Relaxed structures from a DFT study of an adlayer of CH3CH(CH2)CH3 on Al-terminated Al3Ti(110)

They can include metastable forms and reference structures, such as a clean host or a free molecule. Learned potentials proposed many of the starting structures, and made any amorphous part.

A slab (Al66C28H63Ti18), relaxed in rev-vdW-DF2 with the first 48 atoms held:
175
Lattice="10.842 0 0 -2.7105 12.9145 0 0 0 27.5" pbc="T T F"
Al 1.355 2.152 6
Al 4.066 2.152 6
Al 6.776 2.152 6
Al 9.487 2.152 6
Al -1.355 6.457 6
Al 1.355 6.457 6
Al 4.066 6.457 6
Al 6.776 6.457 6
Al -1.355 10.762 6
Al 1.355 10.762 6
Al 4.066 10.762 6
Al 6.776 10.762 6
Al 0 0 7.355
Ti 2.711 0 7.355
Al 5.421 0 7.355
Ti 8.132 0 7.355
Ti 0 4.305 7.355
Al 2.71 4.305 7.355
Ti 5.421 4.305 7.355
Al 8.132 4.305 7.355
Al 0 8.61 7.355
Ti 2.711 8.61 7.355
Al 5.421 8.61 7.355
Ti 8.131 8.61 7.355
Al 1.355 2.152 8.71
Al 4.066 2.152 8.71
Al 6.776 2.152 8.71
Al 9.487 2.152 8.71
Al -1.355 6.457 8.71
Al 1.355 6.457 8.71
Al 4.066 6.457 8.71
Al 6.776 6.457 8.71
Al -1.355 10.762 8.71
Al 1.355 10.762 8.71
Al 4.066 10.762 8.71
Al 6.776 10.762 8.71
Ti 0 0 10.066
Al 2.711 0 10.066
Ti 5.421 0 10.066
Al 8.132 0 10.066
Al 0 4.305 10.066
Ti 2.71 4.305 10.066
Al 5.421 4.305 10.066
Ti 8.132 4.305 10.066
Ti 0 8.61 10.066
Al 2.711 8.61 10.066
Ti 5.421 8.61 10.066
Al 8.131 8.61 10.066
Al 4.071 2.162 11.328
Al 9.49 2.158 11.311
Al 1.342 6.468 11.281
Al 1.362 10.764 11.34
Al 4.074 10.763 11.341
Al -1.348 6.463 11.431
Al 1.353 2.136 11.481
Al 6.792 2.182 11.482
Al 4.033 6.453 11.469
Al 6.763 6.451 11.453
Al -1.347 10.747 11.457
Al 6.769 10.735 11.474
Ti 2.758 0.004 12.734
Ti 8.148 0.007 12.748
Ti -0.001 4.311 12.729
Ti 5.396 4.329 12.745
Ti 2.694 8.647 12.735
Ti 8.135 8.577 12.754
Al -0.009 8.656 12.893
Al 5.46 0.097 12.963
Al 2.701 4.29 12.978
Al 8.107 4.4 12.984
Al 5.412 8.543 12.986
Al -2.676 12.842 13.02
Al 1.371 6.473 13.844
Al 9.487 2.148 13.886
Al 4.063 2.173 13.931
Al 1.404 10.823 13.944
Al 4.063 10.833 13.942
Al -1.306 6.513 14.215
Al 1.361 2.166 14.309
Al 6.773 2.177 14.331
Al 4.014 6.458 14.311
Al 6.748 10.733 14.279
Al -1.262 10.815 14.26
Al 6.794 6.604 14.436
H 2.818 8.908 15.796
H 5.459 9.457 16.02
H 9.513 3.839 16.101
C -0.647 6.606 16.142
H 0.1 7.423 16.122
H -1.458 9.083 16.065
H 6.189 4.989 16.169
H 7.89 5.317 16.246
C 6.366 10.072 16.176
C -1.233 10.157 16.17
C 1.166 1.799 16.296
C 6.812 2.393 16.346
H 3.632 3.318 16.251
H 0.81 5.052 16.313
C 6.912 5.809 16.328
C 3.593 6.278 16.315
H 2.968 12.787 16.283
H 1.483 0.747 16.357
H 2.575 5.862 16.421
H 0.085 1.794 16.511
H 7.569 3.177 16.487
H 7.15 9.355 16.463
H 0.875 9.986 16.548
H 0.452 12.411 16.503
H 5.863 2.843 16.674
H 4.266 5.483 16.676
H 9.34 7.026 16.687
H -2.109 10.598 16.651
H 7.625 12.517 16.686
H 8.047 0.705 16.784
C 2.716 8.588 16.846
H 3.797 1.667 16.909
C -0.053 5.416 16.906
H 5.224 11.688 16.903
H 4.72 7.968 16.992
H 1.697 8.201 16.977
C 3.398 2.67 17.116
C 9.84 4.241 17.076
C -0.021 10.359 17.075
C 7.16 1.191 17.225
C 3.733 7.525 17.199
C 6.012 0.191 17.288
H 1.542 3.651 17.322
C 6.067 11.093 17.282
C 1.9 2.616 17.367
C 0.215 11.823 17.405
H 2.816 9.483 17.483
H -0.528 3.429 17.64
H 8.952 4.543 17.643
C 7.202 12.066 17.597
H 7.97 8.12 17.729
H 5.157 0.656 17.795
C 6.692 6.324 17.769
H 5.767 6.892 17.769
H 3.559 12.205 17.866
H -0.684 12.252 17.867
H 3.944 3.079 17.982
H 8.016 11.565 18.143
H 1.046 11.936 18.116
H -0.376 8.513 18.212
H 6.85 12.882 18.243
C 0.449 5.826 18.297
H 1.025 6.753 18.26
H 5.669 4.488 18.409
C 7.737 7.261 18.374
C -0.18 9.578 18.386
H 4.717 9.811 18.437
H 8.675 6.74 18.604
C 5.614 10.424 18.586
C 7.514 1.622 18.657
H 8.389 2.288 18.679
H 1.086 5.048 18.747
C 6.476 5.156 18.746
C 3.662 7.207 18.714
C 1.612 2.099 18.786
H 7.382 4.544 18.859
H 3.985 6.18 18.936
H 2.076 1.116 18.954
H 0.531 1.992 18.968
H -0.396 5.988 18.984
H 0.72 9.667 19.018
H 6.409 9.775 18.984
H -1.032 9.98 18.96
H 6.667 2.159 19.114
H 2.639 7.318 19.098
H 7.733 0.749 19.293
H 7.355 7.662 19.327
H 4.297 7.893 19.296
H 5.383 11.179 19.356
H 2.017 2.791 19.544
H 6.208 5.536 19.746

A slab (Al66C28H63Ti18), relaxed in rev-vdW-DF2 with the first 48 atoms held:
175
Lattice="10.842 0 0 -2.7105 12.9145 0 0 0 27.5" pbc="T T F"
Al 1.355 2.152 6
Al 4.066 2.152 6
Al 6.776 2.152 6
Al 9.487 2.152 6
Al -1.355 6.457 6
Al 1.355 6.457 6
Al 4.066 6.457 6
Al 6.776 6.457 6
Al -1.355 10.762 6
Al 1.355 10.762 6
Al 4.066 10.762 6
Al 6.776 10.762 6
Al 0 0 7.355
Ti 2.711 0 7.355
Al 5.421 0 7.355
Ti 8.132 0 7.355
Ti 0 4.305 7.355
Al 2.71 4.305 7.355
Ti 5.421 4.305 7.355
Al 8.132 4.305 7.355
Al 0 8.61 7.355
Ti 2.711 8.61 7.355
Al 5.421 8.61 7.355
Ti 8.131 8.61 7.355
Al 1.355 2.152 8.71
Al 4.066 2.152 8.71
Al 6.776 2.152 8.71
Al 9.487 2.152 8.71
Al -1.355 6.457 8.71
Al 1.355 6.457 8.71
Al 4.066 6.457 8.71
Al 6.776 6.457 8.71
Al -1.355 10.762 8.71
Al 1.355 10.762 8.71
Al 4.066 10.762 8.71
Al 6.776 10.762 8.71
Ti 0 0 10.066
Al 2.711 0 10.066
Ti 5.421 0 10.066
Al 8.132 0 10.066
Al 0 4.305 10.066
Ti 2.71 4.305 10.066
Al 5.421 4.305 10.066
Ti 8.132 4.305 10.066
Ti 0 8.61 10.066
Al 2.711 8.61 10.066
Ti 5.421 8.61 10.066
Al 8.131 8.61 10.066
Al 1.342 2.158 11.303
Al 6.767 2.153 11.334
Al -1.347 6.459 11.304
Al 4.078 6.465 11.328
Al -1.343 10.742 11.316
Al 4.049 10.747 11.448
Al 1.343 10.762 11.405
Al 4.057 2.166 11.481
Al 9.473 2.168 11.5
Al 1.366 6.459 11.461
Al 6.793 6.459 11.475
Al 6.782 10.767 11.5
Ti 2.65 0.064 12.734
Ti -0.01 4.345 12.72
Ti 5.416 4.337 12.732
Ti 8.173 8.604 12.714
Ti 2.719 8.593 12.756
Ti 5.371 12.911 12.795
Al 8.127 4.315 12.944
Al 0.03 8.595 12.897
Al 5.468 8.673 12.943
Al 5.356 0.021 13.037
Al 10.776 0.048 13.041
Al 2.707 4.364 12.965
Al 1.329 2.228 13.87
Al 6.752 2.176 13.927
Al -1.348 6.479 13.888
Al 4.106 6.479 13.929
Al -1.405 10.758 13.913
Al 1.231 10.834 14.073
Al 4.025 10.788 14.184
Al 9.422 2.155 14.348
Al 1.355 6.517 14.331
Al 6.775 6.462 14.311
Al 4.049 2.284 14.368
Al 6.799 10.862 14.457
H 2.245 0.411 15.556
H 2.87 8.921 15.671
C 3.641 9.689 15.888
H -0.827 10.121 15.897
C 0.205 10.549 15.873
H 4.562 9.101 16.005
H -0.24 3.44 16.162
H 8.248 5.724 16.245
H 6.878 9.112 16.204
H 0.788 9.677 16.215
H -1.757 12.321 16.224
C 9.913 2.584 16.269
C 1.38 6.129 16.334
C 7.332 6.349 16.262
H 3.308 12.467 16.321
C 4.395 2.259 16.388
H -0.767 7.862 16.378
C 6.795 10.195 16.405
H 5.494 2.356 16.45
H 0.689 5.277 16.468
H 2.391 5.722 16.509
H 4.534 6.637 16.503
H 7.681 7.356 16.548
C -0.784 12.774 16.46
H -0.296 1.741 16.608
H 1.762 3.064 16.573
H 7.448 1.452 16.712
H 5.769 10.352 16.75
H 1.245 12.226 16.713
H 4.178 1.241 16.754
C 0.265 11.741 16.843
H 3.975 4.295 16.942
H 8.339 3.824 17.035
H 6.114 4.771 17.055
H 1.654 8.101 17.17
H 2.175 10.463 17.209
C 3.265 10.455 17.177
H -2.085 10.587 17.199
C 3.707 11.915 17.19
H 4.799 12.014 17.151
H 1.768 0.594 17.256
C 6.385 5.804 17.338
H 7.275 12.697 17.349
C 8.903 2.935 17.369
C 3.787 3.288 17.354
C 5.117 6.639 17.442
C 1.061 7.194 17.389
C -0.418 7.559 17.381
C 2.287 3.131 17.538
C 7.909 1.819 17.643
C 7.723 10.569 17.565
H -1.02 6.69 17.69
H 5.371 7.685 17.665
H 8.409 0.969 18.122
H 2.058 2.223 18.116
H 1.863 3.979 18.09
H -0.633 8.383 18.077
C 7.378 11.94 18.139
H 3.359 12.432 18.101
H 4.459 6.27 18.244
H 7.105 2.148 18.317
H 7.964 8.537 18.33
C 0.17 11.37 18.337
H -0.549 4.165 18.54
H 3.363 8.708 18.499
C 3.705 9.751 18.467
H 4.797 9.75 18.573
H 0.883 10.582 18.618
H -0.829 11.02 18.619
C 4.445 3.201 18.738
C 9.649 3.281 18.666
H 5.526 3.379 18.694
H 8.036 5.276 18.686
C 7.059 5.772 18.719
C 7.685 9.532 18.694
H 6.418 11.886 18.679
C 1.438 6.738 18.808
H 2.497 6.453 18.881
H 0.395 12.259 18.95
H 8.137 12.293 18.855
H 10.294 2.438 18.963
H 0.833 5.867 19.105
H 7.218 6.795 19.092
H 6.68 9.462 19.138
H 4.286 2.196 19.166
H 3.288 10.273 19.345
H 4.005 3.935 19.435
H 8.953 3.477 19.497
H 6.432 5.25 19.459
H 1.25 7.539 19.542
H 8.381 9.802 19.506

A slab (Al66C28H63Ti18), relaxed in rev-vdW-DF2 with the first 48 atoms held:
175
Lattice="10.842 0 0 -2.7105 12.9145 0 0 0 27.5" pbc="T T F"
Al 1.355 2.152 6
Al 4.066 2.152 6
Al 6.776 2.152 6
Al 9.487 2.152 6
Al -1.355 6.457 6
Al 1.355 6.457 6
Al 4.066 6.457 6
Al 6.776 6.457 6
Al -1.355 10.762 6
Al 1.355 10.762 6
Al 4.066 10.762 6
Al 6.776 10.762 6
Al 0 0 7.355
Ti 2.711 0 7.355
Al 5.421 0 7.355
Ti 8.132 0 7.355
Ti 0 4.305 7.355
Al 2.71 4.305 7.355
Ti 5.421 4.305 7.355
Al 8.132 4.305 7.355
Al 0 8.61 7.355
Ti 2.711 8.61 7.355
Al 5.421 8.61 7.355
Ti 8.131 8.61 7.355
Al 1.355 2.152 8.71
Al 4.066 2.152 8.71
Al 6.776 2.152 8.71
Al 9.487 2.152 8.71
Al -1.355 6.457 8.71
Al 1.355 6.457 8.71
Al 4.066 6.457 8.71
Al 6.776 6.457 8.71
Al -1.355 10.762 8.71
Al 1.355 10.762 8.71
Al 4.066 10.762 8.71
Al 6.776 10.762 8.71
Ti 0 0 10.066
Al 2.711 0 10.066
Ti 5.421 0 10.066
Al 8.132 0 10.066
Al 0 4.305 10.066
Ti 2.71 4.305 10.066
Al 5.421 4.305 10.066
Ti 8.132 4.305 10.066
Ti 0 8.61 10.066
Al 2.711 8.61 10.066
Ti 5.421 8.61 10.066
Al 8.131 8.61 10.066
Al 1.337 2.154 11.307
Al 6.759 2.155 11.322
Al -1.351 6.459 11.31
Al 4.077 6.467 11.332
Al -1.347 10.746 11.291
Al 1.344 10.762 11.433
Al 4.054 2.166 11.488
Al 9.467 2.157 11.478
Al 1.362 6.457 11.464
Al 6.791 6.467 11.48
Al 4.053 10.754 11.45
Al 6.788 10.768 11.497
Ti -0.014 4.337 12.729
Ti 5.414 4.345 12.734
Ti 2.723 8.596 12.743
Ti 8.171 8.612 12.715
Ti 2.65 0.055 12.75
Ti 5.376 12.909 12.778
Al 0.033 8.609 12.909
Al 5.358 0 13.042
Al 10.78 0.064 12.983
Al 8.124 4.325 12.969
Al 2.708 4.38 12.956
Al 5.468 8.693 12.972
Al 6.752 2.182 13.907
Al 1.336 2.252 13.885
Al -1.349 6.488 13.895
Al 4.102 6.499 13.937
Al -1.423 10.767 13.86
Al 1.25 10.812 14.148
Al 4.048 10.809 14.213
Al 9.47 2.187 14.293
Al 6.772 6.46 14.336
Al 1.363 6.55 14.328
Al 4.046 2.292 14.362
Al 6.826 10.899 14.5
H 2.239 0.309 15.559
H 2.929 9.126 15.881
C 3.728 9.88 16.014
H -0.598 10.052 15.96
C 0.409 10.522 16.003
H 4.636 9.27 16.119
H 6.852 9.177 16.23
H -1.701 12.147 16.235
C 9.76 1.826 16.265
H 7.37 3.323 16.305
H 8.123 5.637 16.32
C 1.362 6.07 16.306
C 7.262 6.337 16.305
H 3.554 12.702 16.344
H 9.259 0.851 16.407
H -0.005 1.642 16.406
C 4.29 2.258 16.388
H 0.639 5.239 16.399
H -0.688 7.902 16.394
H 1.031 9.713 16.419
H 5.383 2.321 16.506
H 1.639 3.108 16.49
H 2.359 5.619 16.456
H 4.471 6.843 16.512
C 6.863 10.259 16.465
C -0.769 12.679 16.475
H 7.688 7.32 16.568
H 4.027 1.242 16.72
H 5.86 10.492 16.826
H 1.285 12.309 16.813
C 0.343 11.746 16.926
H 3.862 4.293 16.971
H 9.642 3.823 17.094
H 5.89 4.894 17.099
H 1.703 0.509 17.24
C 7.721 2.853 17.24
H 1.738 7.982 17.236
C 3.94 12.173 17.233
H 5.036 12.25 17.206
H 7.325 1.827 17.283
C 9.24 2.812 17.313
C 3.651 3.275 17.346
H -1.986 10.507 17.265
C 3.435 10.728 17.271
H 2.352 10.81 17.309
C 6.253 5.898 17.375
C 1.088 7.102 17.404
C -0.369 7.547 17.388
C 2.144 3.11 17.471
C 5.051 6.827 17.455
C 7.825 10.497 17.64
H -1.018 6.698 17.661
H 5.37 7.859 17.657
H 7.543 12.673 17.698
H 1.917 2.163 17.98
H 7.286 3.41 18.077
H 1.7 3.916 18.069
H -0.55 8.356 18.111
H 3.592 12.725 18.124
H 7.999 8.394 18.217
H 4.363 6.523 18.258
C 0.237 11.399 18.424
C 7.539 11.809 18.369
H 3.371 9.027 18.647
C 3.824 10.028 18.581
C 9.657 2.438 18.744
H 5.345 3.269 18.749
H 7.875 5.295 18.739
C 7.758 9.361 18.669
H 4.911 9.91 18.678
H -0.686 10.859 18.663
H -0.099 2.31 18.839
C 4.255 3.146 18.753
C 6.905 5.813 18.769
C 1.408 6.561 18.807
H 1.075 10.769 18.754
H 2.439 6.189 18.882
H 6.549 11.763 18.852
H 9.176 1.495 19.049
H 0.253 12.322 19.027
H 0.729 5.729 19.06
H 6.756 9.289 19.119
H 4.035 2.145 19.163
H 7.082 6.817 19.177
H 8.279 11.996 19.164
H 3.826 3.891 19.443
H 3.477 10.616 19.447
H 9.342 3.219 19.457
H 6.252 5.282 19.48
H 8.472 9.536 19.492
H 1.271 7.345 19.57

A slab (Al66C28H63Ti18), relaxed in rev-vdW-DF2 with the first 48 atoms held:
175
Lattice="10.842 0 0 -2.7105 12.9145 0 0 0 27.5" pbc="T T F"
Al 1.355 2.152 6
Al 4.066 2.152 6
Al 6.776 2.152 6
Al 9.487 2.152 6
Al -1.355 6.457 6
Al 1.355 6.457 6
Al 4.066 6.457 6
Al 6.776 6.457 6
Al -1.355 10.762 6
Al 1.355 10.762 6
Al 4.066 10.762 6
Al 6.776 10.762 6
Al 0 0 7.355
Ti 2.711 0 7.355
Al 5.421 0 7.355
Ti 8.132 0 7.355
Ti 0 4.305 7.355
Al 2.71 4.305 7.355
Ti 5.421 4.305 7.355
Al 8.132 4.305 7.355
Al 0 8.61 7.355
Ti 2.711 8.61 7.355
Al 5.421 8.61 7.355
Ti 8.131 8.61 7.355
Al 1.355 2.152 8.71
Al 4.066 2.152 8.71
Al 6.776 2.152 8.71
Al 9.487 2.152 8.71
Al -1.355 6.457 8.71
Al 1.355 6.457 8.71
Al 4.066 6.457 8.71
Al 6.776 6.457 8.71
Al -1.355 10.762 8.71
Al 1.355 10.762 8.71
Al 4.066 10.762 8.71
Al 6.776 10.762 8.71
Ti 0 0 10.066
Al 2.711 0 10.066
Ti 5.421 0 10.066
Al 8.132 0 10.066
Al 0 4.305 10.066
Ti 2.71 4.305 10.066
Al 5.421 4.305 10.066
Ti 8.132 4.305 10.066
Ti 0 8.61 10.066
Al 2.711 8.61 10.066
Ti 5.421 8.61 10.066
Al 8.131 8.61 10.066
Al 1.343 2.157 11.303
Al 6.768 2.152 11.334
Al -1.345 6.458 11.304
Al 4.079 6.464 11.329
Al -1.343 10.742 11.309
Al 4.051 10.748 11.45
Al 1.344 10.762 11.411
Al 4.058 2.166 11.483
Al 9.473 2.169 11.5
Al 1.367 6.459 11.461
Al 6.795 6.459 11.474
Al 6.785 10.767 11.502
Ti 2.653 0.06 12.739
Ti -0.006 4.346 12.72
Ti 5.42 4.338 12.732
Ti 8.176 8.604 12.713
Ti 2.723 8.592 12.756
Ti 5.375 12.912 12.795
Al 8.13 4.317 12.944
Al 0.035 8.598 12.9
Al 5.472 8.675 12.944
Al 5.359 0.019 13.039
Al 10.778 0.055 13.038
Al 2.711 4.368 12.964
Al 1.336 2.231 13.87
Al 6.758 2.176 13.926
Al -1.341 6.479 13.888
Al 4.112 6.481 13.93
Al -1.408 10.759 13.898
Al 1.24 10.83 14.085
Al 4.031 10.788 14.189
Al 9.427 2.157 14.347
Al 1.361 6.517 14.334
Al 6.781 6.464 14.311
Al 4.056 2.293 14.371
Al 6.802 10.87 14.459
H 2.287 0.379 15.514
H 2.887 8.928 15.687
C 3.66 9.694 15.899
H -0.781 10.125 15.901
C 0.254 10.546 15.895
H 4.582 9.104 16.008
H -0.219 3.439 16.155
H 8.268 5.726 16.237
H 6.906 9.115 16.199
H -1.719 12.318 16.217
C 9.932 2.585 16.264
C 1.397 6.12 16.336
C 7.353 6.352 16.258
H 0.829 9.676 16.255
H 3.342 12.471 16.335
C 4.417 2.267 16.389
H 5.516 2.37 16.442
H -0.738 7.869 16.393
C 6.817 10.197 16.404
C -0.744 12.774 16.437
H 0.703 5.27 16.472
H 2.408 5.709 16.503
H 4.555 6.641 16.511
H 7.705 7.359 16.541
H -0.277 1.74 16.6
H 1.779 3.055 16.601
H 7.466 1.459 16.718
H 1.282 12.236 16.726
H 4.21 1.247 16.753
H 5.794 10.347 16.757
C 0.301 11.749 16.85
H 8.364 3.828 17.038
H 3.99 4.3 16.952
H 6.138 4.776 17.058
H 1.814 0.623 17.206
H 1.688 8.088 17.176
H 2.207 10.473 17.231
C 3.296 10.46 17.192
H -2.056 10.589 17.183
C 3.744 11.918 17.203
H 4.835 12.014 17.16
C 6.411 5.81 17.339
H 7.307 12.702 17.337
C 8.928 2.938 17.369
C 3.811 3.289 17.363
C 5.144 6.645 17.448
C 1.089 7.184 17.395
C -0.387 7.559 17.392
C 7.934 1.823 17.646
C 2.313 3.125 17.56
C 7.754 10.574 17.556
H -0.994 6.693 17.701
H 5.4 7.692 17.666
H 8.436 0.971 18.119
H 2.095 2.215 18.141
H 1.891 3.972 18.117
H -0.594 8.382 18.093
C 7.415 11.947 18.128
H 3.401 12.437 18.115
H 7.135 2.151 18.327
H 4.491 6.28 18.254
H 7.996 8.543 18.324
C 0.191 11.396 18.347
H -0.517 4.164 18.535
H 3.391 8.711 18.511
C 3.739 9.751 18.479
H 4.832 9.743 18.579
H -0.799 11.011 18.615
C 4.482 3.203 18.741
C 9.679 3.283 18.663
H 5.561 3.388 18.688
H 8.067 5.28 18.681
C 7.091 5.779 18.717
C 7.72 9.539 18.687
H 0.928 10.64 18.651
H 6.46 11.897 18.676
C 1.469 6.724 18.811
H 8.181 12.301 18.837
H 2.526 6.429 18.879
H 10.323 2.437 18.959
H 0.371 12.301 18.952
H 0.857 5.858 19.112
H 7.254 6.802 19.088
H 6.718 9.473 19.138
H 4.334 2.195 19.167
H 4.043 3.931 19.444
H 3.331 10.275 19.36
H 8.986 3.481 19.497
H 6.467 5.259 19.461
H 1.292 7.526 19.547
H 8.421 9.809 19.495

A slab (Al66C32H72Ti18), relaxed in rev-vdW-DF2 with the first 48 atoms held:
188
Lattice="10.842 0 0 -2.7105 12.9145 0 0 0 27.5" pbc="T T F"
Al 1.355 2.152 6
Al 4.066 2.152 6
Al 6.776 2.152 6
Al 9.487 2.152 6
Al -1.355 6.457 6
Al 1.355 6.457 6
Al 4.066 6.457 6
Al 6.776 6.457 6
Al -1.355 10.762 6
Al 1.355 10.762 6
Al 4.066 10.762 6
Al 6.776 10.762 6
Al 0 0 7.355
Ti 2.711 0 7.355
Al 5.421 0 7.355
Ti 8.132 0 7.355
Ti 0 4.305 7.355
Al 2.71 4.305 7.355
Ti 5.421 4.305 7.355
Al 8.132 4.305 7.355
Al 0 8.61 7.355
Ti 2.711 8.61 7.355
Al 5.421 8.61 7.355
Ti 8.131 8.61 7.355
Al 1.355 2.152 8.71
Al 4.066 2.152 8.71
Al 6.776 2.152 8.71
Al 9.487 2.152 8.71
Al -1.355 6.457 8.71
Al 1.355 6.457 8.71
Al 4.066 6.457 8.71
Al 6.776 6.457 8.71
Al -1.355 10.762 8.71
Al 1.355 10.762 8.71
Al 4.066 10.762 8.71
Al 6.776 10.762 8.71
Ti 0 0 10.066
Al 2.711 0 10.066
Ti 5.421 0 10.066
Al 8.132 0 10.066
Al 0 4.305 10.066
Ti 2.71 4.305 10.066
Al 5.421 4.305 10.066
Ti 8.132 4.305 10.066
Ti 0 8.61 10.066
Al 2.711 8.61 10.066
Ti 5.421 8.61 10.066
Al 8.131 8.61 10.066
Al 4.05 6.463 11.268
Al 6.781 10.749 11.306
Al 1.357 10.776 11.31
Al 9.512 2.137 11.377
Al 1.353 2.15 11.359
Al 4.046 2.157 11.43
Al 9.479 6.462 11.424
Al 6.785 2.165 11.48
Al 1.356 6.471 11.472
Al 6.748 6.468 11.459
Al -1.339 10.736 11.475
Al 4.065 10.771 11.453
Ti 8.109 8.639 12.727
Ti 2.7 8.654 12.718
Ti -0.007 12.881 12.72
Ti 5.44 12.911 12.725
Ti -0.016 4.339 12.755
Ti 5.378 4.29 12.76
Al 5.402 8.667 12.918
Al 8.148 12.821 12.867
Al 5.441 0.119 13.014
Al 2.661 4.309 12.99
Al -0.017 8.579 12.973
Al 8.107 4.373 13.054
Al 4.058 6.493 13.806
Al 1.341 10.802 13.888
Al 6.8 10.765 13.886
Al 1.244 2.083 13.999
Al 9.451 2.097 14.004
Al 3.986 2.198 14.179
Al -1.357 6.491 14.191
Al 6.719 6.567 14.235
Al 4.069 10.859 14.261
Al 1.397 6.489 14.404
Al 6.785 2.394 14.535
Al -1.341 10.816 14.512
C -0.119 1.831 15.743
H 2.654 8.04 15.745
H 8.788 0.034 15.917
H 0.163 4.361 15.876
H 3.621 4.504 15.868
H 0.725 2.488 16.042
H 3.31 6.452 16.038
H 2.401 1.049 16.07
C 3.26 1.738 16.063
H 9.901 2.498 16.092
H 7.085 9.088 16.123
H 7.227 11.612 16.052
H 2.451 12.482 16.126
C 6.348 6.412 16.221
C -1.218 6.697 16.201
C 2.383 7.054 16.18
C 4.189 10.393 16.229
H 4.093 1.067 16.32
H 5.628 5.588 16.274
H 3.545 9.506 16.338
H 7.163 0.889 16.411
H -0.309 7.282 16.403
H 8.781 7.356 16.431
H -1.404 9.204 16.371
H 5.216 10.037 16.353
H 0.852 0.056 16.458
H 5.041 3.654 16.485
H 0.078 10.111 16.451
C -1.018 10.226 16.489
C 6.896 12.55 16.531
C 6.797 1.918 16.55
H 7.288 6.007 16.616
C -0.072 0.615 16.682
H 4.915 7.931 16.698
H 5.735 1.788 16.799
C 4.036 3.999 16.753
H 8.785 4.79 16.78
C 0.064 4.7 16.922
H 1.708 11.169 17.04
C 3.144 2.832 17.135
H 0.922 5.345 17.11
C 9.609 5.46 17.093
C 5.868 7.561 17.108
C 6.863 8.705 17.135
C 2.467 11.959 17.095
H 2.109 3.211 17.154
C 3.846 11.387 17.329
H 4.545 12.226 17.265
H 1.533 9.344 17.499
H 6.495 12.257 17.51
H 8.531 2.762 17.556
H 0.119 3.839 17.602
H 4.151 4.733 17.556
H 7.8 8.348 17.564
H 6.749 4.548 17.71
C 2.341 7.347 17.727
H -0.272 12.626 17.703
C 7.492 2.485 17.812
H 6.526 9.539 17.768
H 8.406 11.184 17.808
H 3.341 7.776 17.896
C -1.427 10.757 17.891
H 2.164 12.663 17.881
H 0.325 8.136 17.961
C 0.009 1.126 18.13
C 1.365 8.444 18.101
H 0.927 1.697 18.308
H 10.004 1.786 18.353
C 6.832 3.722 18.417
C -0.479 11.829 18.425
H 2.68 5.275 18.472
H 4.486 1.921 18.602
C 3.464 2.322 18.55
C 9.389 5.819 18.569
H 4.956 6.244 18.628
C 5.625 7.111 18.56
H 8.079 0.524 18.663
H 8.39 6.242 18.733
H -1.717 8.681 18.677
C 4.001 10.802 18.741
H 0.479 11.368 18.697
H -0.023 0.296 18.849
H 5.823 3.487 18.779
C 2.22 6.22 18.772
C 7.539 1.436 18.937
H 2.789 1.518 18.867
H -0.721 6.564 18.907
H 3.401 9.889 18.868
H 1.181 6.006 19.043
H 6.573 6.83 19.043
C -1.511 9.697 19.025
H 5.05 10.54 18.951
H 6.515 1.144 19.222
H 9.491 4.931 19.216
H 5.186 7.928 19.156
H 1.489 8.721 19.161
H 3.386 3.138 19.288
H 7.41 4.069 19.284
H -0.88 12.282 19.344
H 3.68 11.527 19.506
H -0.572 9.655 19.592
H 2.724 6.555 19.694
H 8.534 9.97 19.735
H 8.023 1.854 19.835
